Relaxed crystal structures

Cd3ZnTe4 (Pmn21), relaxed in r2SCAN+rVV10:
{"group": "Pmn2_1", "cell": {"a": 9.041, "b": 7.824, "c": 7.435}, "sites": [["Zn", "2a", 0, 0.8315, 0], ["Cd", "2a", 0, 0.161, 0.5005], ["Cd", "4b", 0.2489, 0.3313, 0.0029], ["Te", "2a", 0, 0.8283, 0.3554], ["Te", "2a", 0, 0.1486, 0.8806], ["Te", "4b", 0.2608, 0.3269, 0.3823]]}

Cd3ZnTe4 (P63mc), relaxed in r2SCAN+rVV10:
{"group": "P6_3mc", "cell": {"a": 9.038, "c": 7.439}, "sites": [["Zn", "2b", "1/3", "2/3", 0], ["Cd", "6c", 0.8314, 0.1686, 0.0043], ["Te", "2b", "1/3", "2/3", 0.3553], ["Te", "6c", 0.8266, 0.1734, 0.3836]]}

Cd3ZnTe4 (P3m1), relaxed in r2SCAN+rVV10:
{"group": "P3m1", "cell": {"a": 4.517, "c": 14.935}, "sites": [["Zn", "1b", "1/3", "2/3", 0], ["Te", "1b", "1/3", "2/3", 0.1769], ["Cd", "1c", "2/3", "1/3", 0.2455], ["Te", "1c", "2/3", "1/3", 0.4337], ["Cd", "1b", "1/3", "2/3", 0.5022], ["Te", "1b", "1/3", "2/3", 0.6904], ["Cd", "1c", "2/3", "1/3", 0.7593], ["Te", "1c", "2/3", "1/3", 0.9482]]}

Cd3TeI4 (I-4m2), relaxed in r2SCAN+rVV10:
{"group": "I-4m2", "cell": {"a": 4.456, "c": 31.841}, "sites": [["Cd", "2a", 0, 0, 0], ["Cd", "4e", 0, 0, 0.197], ["Te", "2c", 0, 0.5, 0.25], ["I", "4f", 0, 0.5, 0.0538], ["I", "4f", 0, 0.5, 0.8573]]}
